Relaxed surfaces of N31Ti24 (C2/m)

Miller indices refer to the conventional cell with roughly a = 12.6 Å, b = 4.2 Å, c = 22.8 Å, beta = 100.6°. A slab's termination, or an adsorbate's site, needn't be the most stable one. Unless it was free, the lattice is the bulk crystal's, which may come from another functional.

A (001) slab (31 N and 24 Ti atoms), relaxed in r2SCAN with the first 34 atoms held:
55
Lattice="4.1545 0 0 -2.0773 6.2744 0 0 0 35.0666" pbc="T T F"
Ti 0 0.003 11.591
Ti 2.077 2.026 11.638
N 0 2.095 11.72
Ti 0 4.249 11.653
N 2.077 4.18 11.729
N 2.077 0.001 11.793
N 0 0.001 13.753
N 2.077 2.093 13.835
N 0 4.181 13.835
Ti 0 2.031 13.914
Ti 2.077 4.244 13.91
Ti 2.077 0.001 13.962
N 2.077 0 15.948
Ti 2.077 1.969 15.948
N 0 2.152 15.949
N 2.077 4.122 15.948
Ti 0 4.306 15.949
Ti 0 6.273 17.934
Ti 0 2.031 17.986
Ti 2.077 4.244 17.983
N 0 -0.001 18.143
N 2.077 2.094 18.061
N 0 4.181 18.062
N 0 6.273 20.104
Ti 2.077 2.026 20.244
N 0 2.094 20.167
N 2.077 4.179 20.176
Ti 0 4.248 20.259
Ti 2.077 6.271 20.305
N 0 0.001 22.313
Ti 0 1.962 22.276
N 2.077 2.143 22.291
N 0 4.133 22.295
Ti 2.077 4.32 22.298
N 2.077 0.003 7.295
N 0 2.097 7.493
N 2.077 4.182 7.497
Ti 0 0.002 7.64
Ti 2.077 2.043 7.649
Ti 0 4.235 7.652
N 0 0.002 9.572
Ti 0 1.972 9.621
N 2.077 2.143 9.586
N 0 4.136 9.59
Ti 2.077 4.307 9.624
Ti 2.077 2.036 24.218
Ti 0 0.006 24.296
Ti 0 4.225 24.282
N 0 2.093 24.374
N 2.077 4.17 24.396
N 2.077 0.013 24.56
N 0 3.997 26.639
N 0 0.157 26.67
N 0 3.824 27.723
N 0 0.295 27.76

A (001) slab (31 N and 24 Ti atoms), relaxed in r2SCAN:
55
Lattice="4.1545 0 0 -2.0773 6.2744 0 0 0 38.2113" pbc="T T F"
N 2.077 2.25 7.293
N 2.077 2.182 8.388
N 0 6.259 10.463
N 0 2.092 10.659
N 2.077 4.189 10.67
Ti 2.077 2.045 10.767
Ti 0 4.24 10.821
Ti 2.077 6.268 10.812
N 2.077 6.272 12.738
Ti 0 1.971 12.77
N 2.077 2.141 12.753
N 0 4.131 12.756
Ti 2.077 4.295 12.785
Ti 0 0.001 14.753
Ti 2.077 2.024 14.803
Ti 0 4.249 14.816
N 2.077 0 14.948
N 0 2.096 14.881
N 2.077 4.178 14.888
N 0 0 16.911
N 2.077 2.092 16.994
N 0 4.182 16.994
Ti 2.077 0 17.121
Ti 0 2.028 17.068
Ti 2.077 4.246 17.067
N 2.077 0 19.106
Ti 2.077 1.97 19.105
N 0 2.153 19.106
N 2.077 4.121 19.105
Ti 0 4.304 19.106
Ti 2.077 0 21.09
Ti 0 2.029 21.144
Ti 2.077 4.247 21.143
N 2.077 2.093 21.217
N 0 4.182 21.218
N 0 0 21.3
N 2.077 0 23.263
N 0 2.096 23.324
N 2.077 4.179 23.33
Ti 2.077 2.025 23.396
Ti 0 4.25 23.408
Ti 2.077 6.273 23.459
Ti 0 1.98 25.426
Ti 2.077 4.303 25.441
N 0 0.002 25.474
N 2.077 2.144 25.455
N 0 4.133 25.459
Ti 0 0.006 27.4
Ti 2.077 2.034 27.39
Ti 0 4.23 27.444
N 0 2.085 27.542
N 2.077 4.183 27.552
N 2.077 0.016 27.749
N 0 4.092 29.823
N 0 4.024 30.918

A (20-1) slab (62 N and 48 Ti atoms), relaxed in r2SCAN:
110
Lattice="4.1545 0 0 2.0773 22.5226 0 0 0 26.7382" pbc="T T F"
N 4.155 9.12 7.23
N 2.077 7.072 7.286
Ti 2.077 8.99 7.404
N 4.155 5.008 7.649
Ti 4.155 7.096 7.596
Ti 2.077 5.067 7.822
N 4.155 0.861 7.934
N 2.077 2.953 7.899
Ti 4.155 2.941 8.058
Ti 2.077 0.905 8.28
N 4.155 21.339 8.383
Ti 2.077 21.399 8.534
N 2.077 19.285 8.63
N 4.155 17.184 8.745
Ti 4.155 19.253 8.802
N 4.155 11.935 8.939
N 4.155 13.042 8.943
Ti 2.077 17.221 9.068
N 2.077 9.575 9.23
N 2.077 15.21 9.198
Ti 4.155 9.356 9.292
Ti 4.155 15.3 9.326
N 4.155 7.397 9.487
N 2.077 5.234 9.744
Ti 4.155 5.41 9.768
Ti 2.077 3.09 10.024
N 4.155 3.263 9.972
N 2.077 1.133 10.2
N 2.077 21.531 10.471
Ti 4.155 21.709 10.481
N 4.155 19.561 10.711
Ti 2.077 19.397 10.774
N 2.077 17.407 10.973
Ti 2.077 9.612 11.348
N 2.077 11.974 11.285
N 4.155 15.22 11.252
Ti 2.077 15.442 11.258
N 4.155 9.725 11.355
N 2.077 13.077 11.372
Ti 4.155 7.609 11.459
N 2.077 7.65 11.64
Ti 2.077 5.613 11.771
N 4.155 5.542 11.851
Ti 4.155 3.388 12.026
N 2.077 3.471 12.088
Ti 2.077 1.371 12.194
N 4.155 1.395 12.395
Ti 2.077 21.897 12.501
N 4.155 21.828 12.578
Ti 4.155 19.684 12.772
N 2.077 19.765 12.831
Ti 2.077 17.671 12.945
N 4.155 17.666 13.124
N 2.077 15.591 13.321
Ti 4.155 15.752 13.28
N 2.077 9.954 13.417
Ti 4.155 9.793 13.458
N 4.155 7.879 13.615
Ti 2.077 7.873 13.793
N 2.077 5.779 13.908
Ti 4.155 5.86 13.966
Ti 2.077 3.647 14.237
N 4.155 3.716 14.16
N 2.077 1.627 14.343
Ti 4.155 1.651 14.544
N 2.077 22.074 14.651
Ti 4.155 22.157 14.712
N 4.155 20.003 14.887
Ti 2.077 19.932 14.968
N 2.077 17.894 15.098
Ti 4.155 17.936 15.279
N 2.077 12.468 15.366
N 4.155 15.82 15.383
Ti 2.077 15.933 15.39
Ti 2.077 10.102 15.48
N 4.155 10.325 15.486
N 2.077 13.571 15.454
N 2.077 8.137 15.765
N 4.155 5.984 16.028
Ti 2.077 6.148 15.964
Ti 4.155 3.836 16.257
N 2.077 4.014 16.267
N 4.155 1.889 16.538
Ti 2.077 22.454 16.714
N 4.155 22.282 16.766
Ti 4.155 20.135 16.97
N 2.077 20.311 16.994
N 4.155 18.148 17.251
Ti 4.155 10.245 17.413
Ti 4.155 16.189 17.446
N 2.077 10.335 17.54
N 2.077 15.97 17.508
Ti 2.077 8.324 17.67
N 4.155 12.502 17.795
N 4.155 13.61 17.799
Ti 4.155 6.292 17.936
N 4.155 8.361 17.993
N 2.077 6.259 18.108
Ti 2.077 4.145 18.204
N 4.155 4.206 18.356
Ti 4.155 2.117 18.459
Ti 2.077 0.081 18.68
N 4.155 0.069 18.839
N 2.077 2.161 18.805
Ti 2.077 20.478 18.916
Ti 4.155 18.448 19.142
N 4.155 20.537 19.089
Ti 2.077 16.554 19.334
N 4.155 16.425 19.508
N 2.077 18.473 19.453

A (010) slab (155 N and 120 Ti atoms), relaxed in r2SCAN:
275
Lattice="12.5489 0 0 4.1048 22.4179 0 0 0 23.0091" pbc="T T F"
N 4.144 10.836 6.917
N 12.509 11.582 6.917
N 6.274 0 7.05
N 12.528 10.48 7.027
N 4.126 11.938 7.027
N 12.549 6.301 7.141
N 4.105 16.117 7.141
N 2.236 0.002 7.312
N 4.196 2.087 7.308
N 8.354 2.078 7.305
N 12.55 2.225 7.311
N 6.275 4.038 7.32
N 2.103 4.18 7.307
N 10.452 4.174 7.316
N 6.201 18.244 7.316
N 14.551 18.238 7.307
N 10.379 18.38 7.32
N 4.104 20.193 7.311
N 8.299 20.34 7.305
N 12.458 20.33 7.308
N 14.418 22.416 7.312
Ti 4.226 0.002 7.442
Ti 8.323 -0.002 7.442
Ti 10.528 2.044 7.412
Ti 2.026 2.053 7.412
Ti 6.272 2.051 7.447
Ti 4.229 4.236 7.423
Ti 8.324 4.214 7.425
N 8.463 6.247 7.351
N 4.088 6.283 7.355
N 2.106 8.302 7.4
N 10.407 8.294 7.372
N 6.287 8.515 7.441
N 10.366 13.903 7.441
N 6.246 14.124 7.372
N 14.548 14.116 7.4
N 12.565 16.135 7.355
N 8.191 16.171 7.351
Ti 8.33 18.204 7.425
Ti 12.425 18.182 7.423
Ti 6.125 20.374 7.412
Ti 10.382 20.367 7.447
Ti 14.628 20.364 7.412
Ti 12.548 4.245 7.467
Ti 2.016 6.286 7.459
Ti 10.538 6.291 7.482
Ti 8.265 8.127 7.462
Ti 4.28 8.191 7.465
Ti 12.549 8.271 7.52
Ti 4.105 14.147 7.52
Ti 12.373 14.227 7.465
Ti 8.389 14.291 7.462
Ti 6.116 16.127 7.482
Ti 14.638 16.132 7.459
Ti 4.106 18.173 7.467
N 0 0 9.424
Ti 1.962 0.001 9.421
N 4.139 0.003 9.401
Ti 10.587 -0.001 9.421
Ti 4.236 2.03 9.439
Ti 8.312 2.025 9.437
Ti 12.55 1.961 9.438
N 2.092 2.102 9.389
N 6.274 2.139 9.4
N 10.459 2.097 9.388
N 12.549 4.15 9.409
Ti 2.04 4.244 9.45
N 4.18 4.192 9.39
N 8.368 4.171 9.391
Ti 6.271 4.325 9.435
N 2.122 6.303 9.419
N 10.427 6.301 9.421
N 8.357 8.349 9.393
N 4.181 8.389 9.382
N 12.56 8.53 9.391
N 10.35 10.629 9.407
N 6.32 10.683 9.429
N 10.333 11.735 9.429
N 6.304 11.789 9.407
N 4.094 13.888 9.391
N 12.473 14.029 9.382
N 8.297 14.069 9.393
N 6.226 16.117 9.421
N 14.532 16.115 9.419
Ti 10.383 18.093 9.435
N 8.286 18.247 9.391
N 12.473 18.226 9.39
Ti 14.614 18.174 9.45
N 4.105 18.268 9.409
N 6.195 20.321 9.388
N 10.38 20.279 9.4
N 14.562 20.316 9.389
Ti 8.341 20.393 9.437
Ti 12.418 20.388 9.439
Ti 4.104 20.457 9.438
N 12.515 22.415 9.401
Ti 10.511 4.245 9.454
Ti 4.327 6.282 9.488
N 6.275 6.307 9.476
Ti 8.224 6.253 9.473
Ti 2.071 8.252 9.454
Ti 6.282 8.308 9.46
Ti 10.453 8.328 9.456
Ti 6.201 14.09 9.456
Ti 10.372 14.11 9.46
Ti 14.582 14.166 9.454
N 10.379 16.111 9.476
Ti 12.326 16.136 9.488
Ti 8.43 16.165 9.473
Ti 6.143 18.173 9.454
N 2.17 0.003 11.505
Ti 4.309 0.004 11.505
N 6.274 0 11.505
Ti 2.022 2.017 11.505
Ti 6.275 1.967 11.505
Ti 10.527 2.01 11.505
N 4.172 2.111 11.505
N 8.378 2.102 11.505
N 12.549 2.191 11.505
N 6.273 4.098 11.505
N 2.098 4.187 11.505
Ti 8.295 4.243 11.505
N 10.449 4.192 11.505
Ti 4.254 4.257 11.505
Ti 12.546 4.344 11.505
Ti 1.953 6.302 11.505
N 4.113 6.315 11.505
N 8.434 6.297 11.505
Ti 10.6 6.317 11.505
N 12.55 6.348 11.505
Ti 8.308 8.231 11.505
Ti 4.233 8.341 11.505
Ti 12.55 8.343 11.505
N 2.097 8.422 11.505
N 10.427 8.432 11.505
N 6.295 8.586 11.505
N 4.092 10.642 11.505
N 12.586 10.663 11.505
N 4.068 11.755 11.505
N 12.562 11.776 11.505
N 10.359 13.832 11.505
N 6.226 13.986 11.505
N 14.556 13.995 11.505
Ti 4.104 14.075 11.505
Ti 12.421 14.077 11.505
Ti 8.346 14.187 11.505
N 4.104 16.07 11.505
Ti 6.054 16.101 11.505
N 8.219 16.121 11.505
N 12.541 16.103 11.505
Ti 14.7 16.116 11.505
Ti 4.108 18.074 11.505
N 6.204 18.226 11.505
Ti 8.359 18.175 11.505
Ti 12.4 18.161 11.505
N 14.556 18.231 11.505
N 10.381 18.32 11.505
N 4.104 20.227 11.505
N 8.276 20.316 11.505
N 12.482 20.307 11.505
Ti 6.127 20.408 11.505
Ti 14.632 20.401 11.505
Ti 10.379 20.451 11.505
Ti 12.345 22.414 11.505
N 14.484 22.414 11.505
Ti 4.327 6.282 13.521
N 6.275 6.307 13.533
Ti 8.224 6.253 13.536
Ti 6.282 8.308 13.549
Ti 10.372 14.11 13.549
N 10.379 16.111 13.533
Ti 12.326 16.136 13.521
Ti 8.43 16.165 13.536
N 0 0 13.585
Ti 1.962 0.001 13.588
N 4.139 0.003 13.609
Ti 10.587 -0.001 13.588
Ti 4.236 2.03 13.57
Ti 8.312 2.025 13.572
Ti 12.55 1.961 13.572
N 2.092 2.102 13.62
N 6.274 2.139 13.609
N 10.459 2.097 13.621
N 12.549 4.15 13.6
Ti 2.04 4.244 13.559
N 4.18 4.192 13.619
N 8.368 4.171 13.618
Ti 10.511 4.245 13.555
Ti 6.271 4.325 13.574
N 2.122 6.303 13.59
N 10.427 6.301 13.588
Ti 2.071 8.252 13.555
N 8.357 8.349 13.616
Ti 10.453 8.328 13.553
N 4.181 8.389 13.628
N 12.56 8.53 13.618
N 10.35 10.629 13.603
N 6.32 10.683 13.58
N 10.333 11.735 13.58
N 6.304 11.789 13.603
N 4.094 13.888 13.618
N 12.473 14.029 13.628
Ti 6.201 14.09 13.553
N 8.297 14.069 13.616
Ti 14.582 14.166 13.555
N 6.226 16.117 13.588
N 14.532 16.115 13.59
Ti 10.383 18.093 13.574
Ti 6.143 18.173 13.555
N 8.286 18.247 13.618
N 12.473 18.226 13.619
Ti 14.614 18.174 13.559
N 4.105 18.268 13.6
N 6.195 20.321 13.621
N 10.38 20.279 13.609
N 14.562 20.316 13.62
Ti 8.341 20.393 13.572
Ti 12.418 20.388 13.57
Ti 4.104 20.457 13.572
N 12.515 22.415 13.609
Ti 12.548 4.245 15.542
Ti 2.016 6.286 15.55
Ti 10.538 6.291 15.527
Ti 8.265 8.127 15.547
Ti 4.28 8.191 15.545
Ti 12.549 8.271 15.489
Ti 4.105 14.147 15.489
Ti 12.373 14.227 15.545
Ti 8.389 14.291 15.547
Ti 6.116 16.127 15.527
Ti 14.638 16.132 15.55
Ti 4.106 18.173 15.542
Ti 4.226 0.002 15.567
Ti 8.323 -0.002 15.567
Ti 10.528 2.044 15.597
Ti 2.026 2.053 15.597
Ti 6.272 2.051 15.562
Ti 4.229 4.236 15.586
Ti 8.324 4.214 15.584
N 2.106 8.302 15.609
N 10.407 8.294 15.637
N 6.287 8.515 15.568
N 10.366 13.903 15.568
N 6.246 14.124 15.637
N 14.548 14.116 15.609
Ti 8.33 18.204 15.584
Ti 12.425 18.182 15.586
Ti 6.125 20.374 15.597
Ti 10.382 20.367 15.562
Ti 14.628 20.364 15.597
N 2.236 0.002 15.698
N 4.196 2.087 15.701
N 8.354 2.078 15.704
N 12.55 2.225 15.698
N 6.275 4.038 15.689
N 2.103 4.18 15.702
N 10.452 4.174 15.693
N 8.463 6.247 15.658
N 4.088 6.283 15.654
N 12.565 16.135 15.654
N 8.191 16.171 15.658
N 6.201 18.244 15.693
N 14.551 18.238 15.702
N 10.379 18.38 15.689
N 4.104 20.193 15.698
N 8.299 20.34 15.704
N 12.458 20.33 15.701
N 14.418 22.416 15.698
N 12.549 6.301 15.868
N 4.105 16.117 15.868
N 6.274 0 15.959
N 12.528 10.48 15.982
N 4.126 11.938 15.982
N 4.144 10.836 16.092
N 12.509 11.582 16.092

A (10-1) slab (62 N and 48 Ti atoms), relaxed in r2SCAN with the first 64 atoms held:
110
Lattice="4.1545 0 0 0 23.9555 0 0 0 30.4318" pbc="T T F"
N 0 23.683 11.81
Ti 0 11.054 11.871
Ti 2.077 23.631 11.903
N 2.077 11.118 12.047
N 2.077 4.423 12.28
N 2.077 21.685 12.514
Ti 2.077 9.172 12.657
Ti 0 21.748 12.69
N 0 9.119 12.751
Ti 2.077 2.564 12.979
N 0 2.369 13.053
N 2.077 13.781 13.222
Ti 0 13.656 13.328
N 0 19.736 13.283
Ti 2.077 19.848 13.298
Ti 0 7.043 13.463
N 2.077 7.139 13.494
N 2.077 0.534 13.744
Ti 0 0.345 13.813
N 0 11.815 13.911
N 2.077 17.638 13.978
Ti 2.077 5.117 14.122
Ti 2.077 11.865 14.085
N 0 5.182 14.294
N 2.077 16.593 14.341
N 0 22.423 14.525
N 2.077 9.845 14.705
Ti 0 9.941 14.742
Ti 0 3.232 14.899
N 2.077 3.184 14.984
N 0 14.676 15.106
Ti 2.077 14.453 15.198
Ti 0 20.561 15.234
N 2.077 20.338 15.326
N 0 7.874 15.448
Ti 2.077 7.826 15.533
Ti 2.077 1.118 15.69
N 0 1.213 15.727
N 2.077 12.591 15.907
N 2.077 5.877 16.138
N 0 18.421 16.091
Ti 0 5.941 16.31
Ti 0 23.149 16.346
N 0 17.376 16.454
N 2.077 23.199 16.521
Ti 2.077 10.713 16.619
N 0 10.524 16.688
N 0 3.919 16.938
Ti 2.077 4.015 16.969
Ti 0 15.166 17.134
N 2.077 15.278 17.148
Ti 2.077 21.358 17.104
N 0 21.232 17.21
N 2.077 8.689 17.379
Ti 0 8.494 17.453
N 2.077 1.94 17.681
Ti 2.077 13.266 17.742
Ti 0 1.887 17.775
N 0 13.329 17.918
N 0 6.635 18.152
N 0 23.896 18.385
Ti 0 11.383 18.528
Ti 2.077 0.005 18.561
N 2.077 11.33 18.622
N 0 11.441 7.421
Ti 2.077 11.357 7.618
N 2.077 9.463 7.966
Ti 0 9.551 8.254
N 0 7.543 8.823
Ti 2.077 7.641 8.981
N 2.077 12.394 9.239
Ti 0 12.126 9.365
N 2.077 5.608 9.579
Ti 0 5.641 9.735
N 0 10.316 10.022
N 0 3.581 10.147
N 2.077 16.267 10.292
Ti 2.077 3.72 10.464
N 2.077 15.202 10.558
N 2.077 8.287 10.799
Ti 0 8.466 10.782
N 2.077 1.687 11.038
Ti 0 1.795 11.182
Ti 2.077 12.939 11.277
N 0 13.069 11.257
N 0 6.427 11.505
Ti 2.077 6.27 11.602
Ti 0 4.788 18.83
N 2.077 4.631 18.926
Ti 2.077 9.263 19.25
N 2.077 21.945 19.175
Ti 0 22.075 19.155
N 0 9.371 19.394
Ti 2.077 2.593 19.65
N 0 2.771 19.633
N 0 19.812 19.874
Ti 0 7.339 19.968
N 0 18.747 20.14
N 2.077 7.477 20.285
N 2.077 0.743 20.409
Ti 2.077 5.417 20.697
N 0 5.451 20.853
Ti 2.077 22.888 21.067
N 0 22.62 21.193
Ti 0 3.417 21.45
N 2.077 3.516 21.609
Ti 2.077 1.507 22.178
N 0 1.596 22.466
Ti 0 23.657 22.814
N 2.077 23.573 23.01
